Relaxed surfaces of V7Si (I4/mmm)

Miller indices refer to the conventional cell with roughly a = 4.2 Å, c = 11.9 Å. A slab's termination, or an adsorbate's site, needn't be the most stable one. Unless it was free, the lattice is the bulk crystal's, which may come from another functional.

A (001) slab (2 Si and 14 V atoms), relaxed in RPBE with the first 10 atoms held:
16
Lattice="4.2632 0 0 0 4.2632 0 0 0 25.0029" pbc="T T F"
V 2.132 0 6.164
V 0 2.132 6.164
V 0 0 7.496
V 2.132 2.132 7.469
V 2.132 0 8.957
V 0 2.132 8.957
Si 0 0 10.487
V 2.132 2.132 10.487
V 2.132 0 12.016
V 0 2.132 12.016
V 0 0 13.523
V 2.132 2.132 13.488
V 2.132 0 14.993
V 0 2.132 14.993
Si 2.132 2.132 16.294
V 0 0 16.375

A (001) slab (2 Si and 14 V atoms), relaxed in RPBE with the first 10 atoms held:
16
Lattice="4.2632 0 0 0 4.2632 0 0 0 25.0029" pbc="T T F"
V 0 0 6.141
Si 2.132 2.132 6.222
V 2.132 0 7.525
V 0 2.132 7.525
V 0 0 9.042
V 2.132 2.132 9.004
V 2.132 0 10.487
V 0 2.132 10.487
Si 0 0 12.016
V 2.132 2.132 12.016
V 2.132 0 13.553
V 0 2.132 13.553
V 0 0 15.013
V 2.132 2.132 15.039
V 2.132 0 16.346
V 0 2.132 16.346

A (001) slab with CO added as an adsorbate (1 C, 1 O, 4 Si and 28 V atoms), relaxed in RPBE with the first 20 atoms held:
34
Lattice="4.2632 4.2632 0 -4.2632 4.2632 0 0 0 25.0029" pbc="T T F"
V 0 0 6.141
V 0 4.263 6.141
Si -2.132 2.132 6.222
Si 2.132 2.132 6.222
V 0 2.132 7.525
V -2.132 4.263 7.525
V 2.132 4.263 7.525
V 0 6.395 7.525
V 0 0 9.042
V -2.132 2.132 9.004
V 2.132 2.132 9.004
V 0 4.263 9.042
V 0 2.132 10.487
V -2.132 4.263 10.487
V 2.132 4.263 10.487
V 0 6.395 10.487
Si 0 0 12.016
V -2.132 2.132 12.016
V 2.132 2.132 12.016
Si 0 4.263 12.016
V 0.001 2.15 13.531
V 2.113 4.263 13.531
V -2.112 4.26 13.556
V 0.003 6.375 13.556
V -4.254 4.254 14.87
V -2.131 2.131 15.03
V 2.128 2.135 15.051
V 0 4.264 15.055
V 0.031 2.063 16.402
V 2.201 4.233 16.402
V -2.253 4.25 16.484
V 0.013 6.516 16.484
C -0.1 0.1 17.051
O -3.534 3.534 17.862
